Relaxed structures: Im-3m Na(100) on R-3m CuCrO2(1-102)

2 cells of Na(100) on 2 of CuCrO2(1-102), with [011] along [11-20]; the film is strained by +0.8% and +0.4% in the plane and −0.2% along its normal. The learned potential PET-MAD placed the film on the substrate, for up to three pairs of terminations. DFT then relaxed up to 6 Å on each side of the interface, with the rest of the substrate held and the rest of the film rigid, and the same atoms of each slab alone.

The interface (Cr16Cu16Na12O32), relaxed in r2SCAN+rVV10:
76
Lattice="5.9385 0 0 0 5.962 0 0 0 44.8" pbc="T T F"
O 0.002 3.904 7.248
O 2.971 3.904 7.248
Cr 1.486 2.896 7.837
Cr 4.455 2.896 7.837
Cu 0.001 5.671 7.818
Cu 2.971 5.671 7.818
O 2.968 1.534 8.212
O 5.937 1.534 8.212
O 1.485 3.154 9.754
O 4.454 3.154 9.754
Cr 2.968 1.928 10.195
Cr 5.938 1.928 10.195
Cu 1.486 4.929 10.247
Cu 4.455 4.929 10.247
O 1.484 0.74 10.728
O 4.453 0.74 10.728
O 0 2.414 12.139
O 2.969 2.414 12.139
Cr 1.485 1.199 12.654
Cr 4.454 1.199 12.654
Cu 0 4.18 12.654
Cu 2.969 4.18 12.654
O 0 5.946 13.168
O 2.969 5.946 13.168
O 1.485 1.718 14.571
O 4.454 1.718 14.571
Cr 0 0.502 15.085
Cr 2.969 0.502 15.085
Cu 1.485 3.484 15.085
Cu 4.454 3.484 15.085
O 1.485 5.25 15.6
O 4.454 5.25 15.6
O 0 1.021 17.002
O 2.969 1.021 17.002
Cu 0 2.787 17.517
Cu 2.969 2.787 17.517
Cr 1.485 5.768 17.517
Cr 4.454 5.768 17.517
O 0 4.553 18.032
O 2.969 4.553 18.032
O 1.485 0.324 19.434
O 4.454 0.324 19.434
Cu 1.485 2.09 19.949
Cu 4.454 2.09 19.949
Cr 0 5.071 19.949
Cr 2.969 5.071 19.949
O 1.487 3.859 20.457
O 4.452 3.859 20.458
O 0 5.575 21.863
O 2.969 5.569 21.868
Cu 0.001 1.387 22.332
Cu 2.967 1.37 22.368
Cr 1.47 4.359 22.382
Cr 4.468 4.359 22.382
O 0 3.142 22.833
O 2.969 3.143 22.852
O 1.478 4.873 24.312
O 4.461 4.873 24.312
Cu 1.523 0.732 24.638
Cu 4.415 0.732 24.638
Cr 2.969 3.603 24.722
Cr 0 3.586 24.879
O 1.541 2.434 25.338
O 4.397 2.434 25.338
Na 5.935 5.817 26.996
Na 2.969 1.929 27.074
Na -0.001 2.769 29.017
Na 2.965 5.195 29.185
Na 2.967 2.333 31.227
Na 5.932 5.611 31.211
Na 5.933 2.47 33.589
Na 2.964 5.451 33.589
Na 2.966 2.471 35.642
Na 5.935 5.452 35.642
Na 0.001 2.471 37.782
Na 2.97 5.452 37.782

The strained slab of Im-3m Na(100) alone (Na12), relaxed in r2SCAN+rVV10:
12
Lattice="5.9385 0 0 0 5.962 0 0 0 24" pbc="T T F"
Na 2.946 2.196 6.522
Na 5.918 5.177 6.521
Na 5.91 2.195 8.694
Na 2.946 5.176 8.693
Na 2.942 2.194 10.836
Na 5.914 5.176 10.837
Na 5.91 2.193 13.035
Na 2.941 5.174 13.035
Na 2.943 2.195 15.088
Na 5.912 5.176 15.088
Na 5.916 2.195 17.228
Na 2.947 5.176 17.228
